Relaxed structures: I4/mmm Pt2Si(101) on P21/c La2SiO5(100)

4 cells of Pt2Si(101) on 1 of La2SiO5(100), with [10-1] along [001]; the film is strained by −1.8% and −4.8% in the plane and +4.4% along its normal. The learned potential PET-MAD placed the film on the substrate, for up to three pairs of terminations. DFT then relaxed up to 6 Å on each side of the interface, with the rest of the substrate held and the rest of the film rigid, and the same atoms of each slab alone.

The interface (24 La, 60 O, 32 Pt and 28 Si atoms), relaxed in r2SCAN+rVV10:
144
Lattice="7.0117 0 0 0 7.5015 0 0 0 51.84" pbc="T T F"
O 3.188 2.057 6.741
O 5.381 4.184 6.701
La 3.077 4.416 6.72
La 6.583 6.833 6.718
O 1.875 7.061 6.699
O 6.694 1.685 6.751
Si 2.995 0.573 7.331
Si 6.502 3.172 7.335
O 0.812 4.177 7.368
O 4.316 7.069 7.368
O 2.751 0.82 8.974
O 6.256 2.931 8.979
O 3.131 4.634 8.971
O 6.638 6.611 8.97
La 0.793 4.695 9.854
La 4.298 6.557 9.853
La 0.518 1.007 10.097
La 4.025 2.742 10.101
O 5.261 0.927 10.982
O 1.755 2.817 10.984
O 5.526 4.762 11.052
O 2.02 6.491 11.051
O 0.614 0.531 12.564
O 4.12 3.22 12.564
Si 5.333 4.335 12.615
Si 1.827 6.917 12.615
O 3.093 0.281 13.193
O 6.598 3.47 13.193
La 5.428 1.155 13.41
La 1.922 2.596 13.41
O 1.589 5.646 13.57
O 5.095 5.607 13.57
O 0.286 1.856 15.201
O 3.792 1.895 15.201
La 6.964 4.905 15.36
La 3.458 6.347 15.36
O 2.288 4.032 15.578
O 5.793 7.221 15.578
Si 0.047 0.585 16.156
Si 3.553 3.166 16.156
O 4.766 4.281 16.207
O 1.26 6.971 16.207
O 6.862 0.994 17.732
O 3.356 2.757 17.732
O 0.116 4.699 17.788
O 3.622 6.553 17.788
La 4.862 4.686 18.681
La 1.357 6.566 18.681
La 4.567 0.935 18.884
La 1.062 2.816 18.884
O 2.303 0.948 19.776
O 5.808 2.802 19.776
O 2.568 4.744 19.832
O 6.074 6.508 19.832
O 4.664 0.531 21.358
O 1.158 3.22 21.358
Si 2.371 4.335 21.409
Si 5.877 6.917 21.409
O 0.131 0.281 21.986
O 3.637 3.47 21.986
La 2.466 1.155 22.204
La 5.972 2.596 22.204
O 2.132 5.607 22.364
O 5.638 5.646 22.364
O 0.83 1.895 23.994
O 4.335 1.856 23.994
La 4.002 4.905 24.154
La 0.496 6.347 24.154
O 6.337 4.032 24.372
O 2.831 7.221 24.372
Si 4.097 0.585 24.95
Si 0.591 3.166 24.95
O 1.804 4.281 25.001
O 5.31 6.971 25.001
O 3.913 0.999 26.528
O 0.39 2.763 26.526
O 4.181 4.675 26.591
O 0.66 6.553 26.573
La 1.885 4.689 27.461
La 5.412 6.537 27.466
La 1.612 0.939 27.653
La 5.129 2.821 27.763
O 6.391 0.918 28.552
O 2.84 2.825 28.564
O 3.109 6.505 28.603
O 6.639 4.731 28.691
Si 3.016 7.023 30.147
O 1.705 0.5 30.168
O 5.168 3.295 30.254
Si 6.466 4.324 30.302
O 4.205 0.536 30.528
O 0.661 3.312 30.732
La 6.478 0.865 30.936
La 2.943 2.736 30.924
O 2.955 5.673 31.083
O 6.258 5.73 31.105
Si 3.094 5.779 32.784
Pt 5.44 5.745 33.201
Pt 1.888 0.106 33.581
Pt 5.394 2.021 33.666
Pt 1.975 3.945 33.691
Si 6.536 0.085 34.258
Si 3.126 1.984 34.276
Si 6.585 3.938 34.251
Pt 4.275 4.087 35.116
Pt 4.225 7.43 35.067
Pt 0.754 2.011 35.162
Pt 0.739 5.783 35.164
Pt 3.127 2.01 36.727
Pt 6.545 0.149 36.777
Pt 6.566 3.892 36.786
Pt 3.038 5.767 36.81
Si 4.278 0.124 37.619
Si 0.802 2.013 37.636
Si 4.285 3.905 37.621
Si 0.769 5.774 37.646
Pt 2.001 0.141 38.538
Pt 5.506 2.016 38.538
Pt 2.001 3.892 38.538
Pt 5.506 5.767 38.538
Pt 4.397 0.141 40.199
Pt 0.891 2.016 40.199
Pt 4.397 3.892 40.199
Pt 0.891 5.767 40.199
Si 2.115 0.141 41.072
Si 5.621 2.016 41.072
Si 2.115 3.892 41.072
Si 5.621 5.767 41.072
Pt 6.854 0.14 41.95
Pt 3.348 2.016 41.95
Pt 6.854 3.891 41.95
Pt 3.348 5.766 41.95
Pt 2.166 0.141 43.568
Pt 5.672 2.016 43.568
Pt 2.166 3.892 43.568
Pt 5.672 5.767 43.568
Si 6.834 0.142 44.539
Si 3.328 2.018 44.539
Si 6.834 3.893 44.539
Si 3.328 5.768 44.539
Pt 4.532 0.141 45.203
Pt 1.026 2.017 45.203
Pt 4.532 3.892 45.203
Pt 1.026 5.768 45.203

The strained slab of I4/mmm Pt2Si(101) alone (32 Pt and 16 Si atoms), relaxed in r2SCAN+rVV10:
48
Lattice="7.0117 0 0 0 7.5015 0 0 0 25.6" pbc="T T F"
Pt 1.798 0.148 6.932
Pt 5.303 2.024 6.932
Pt 1.798 3.899 6.932
Pt 5.303 5.774 6.932
Si 6.507 0.148 7.614
Si 3.001 2.024 7.614
Si 6.507 3.899 7.614
Si 3.001 5.774 7.614
Pt 4.174 0.148 8.546
Pt 0.668 2.024 8.546
Pt 4.174 3.899 8.546
Pt 0.668 5.774 8.546
Pt 6.536 0.148 10.195
Pt 3.03 2.024 10.195
Pt 6.536 3.899 10.195
Pt 3.03 5.774 10.195
Si 4.269 0.148 11.072
Si 0.763 2.024 11.072
Si 4.269 3.899 11.072
Si 0.763 5.774 11.072
Pt 2.001 0.148 11.972
Pt 5.506 2.024 11.972
Pt 2.001 3.899 11.972
Pt 5.506 5.774 11.972
Pt 4.397 0.148 13.633
Pt 0.891 2.023 13.633
Pt 4.397 3.899 13.633
Pt 0.891 5.774 13.633
Si 2.115 0.148 14.506
Si 5.621 2.024 14.506
Si 2.115 3.899 14.506
Si 5.621 5.774 14.506
Pt 6.854 0.147 15.384
Pt 3.348 2.023 15.384
Pt 6.854 3.898 15.384
Pt 3.348 5.774 15.384
Pt 2.166 0.148 17.002
Pt 5.672 2.023 17.002
Pt 2.166 3.899 17.002
Pt 5.672 5.774 17.002
Si 6.834 0.149 17.973
Si 3.328 2.025 17.973
Si 6.834 3.9 17.973
Si 3.328 5.776 17.973
Pt 4.532 0.149 18.637
Pt 1.026 2.024 18.637
Pt 4.532 3.899 18.637
Pt 1.026 5.775 18.637
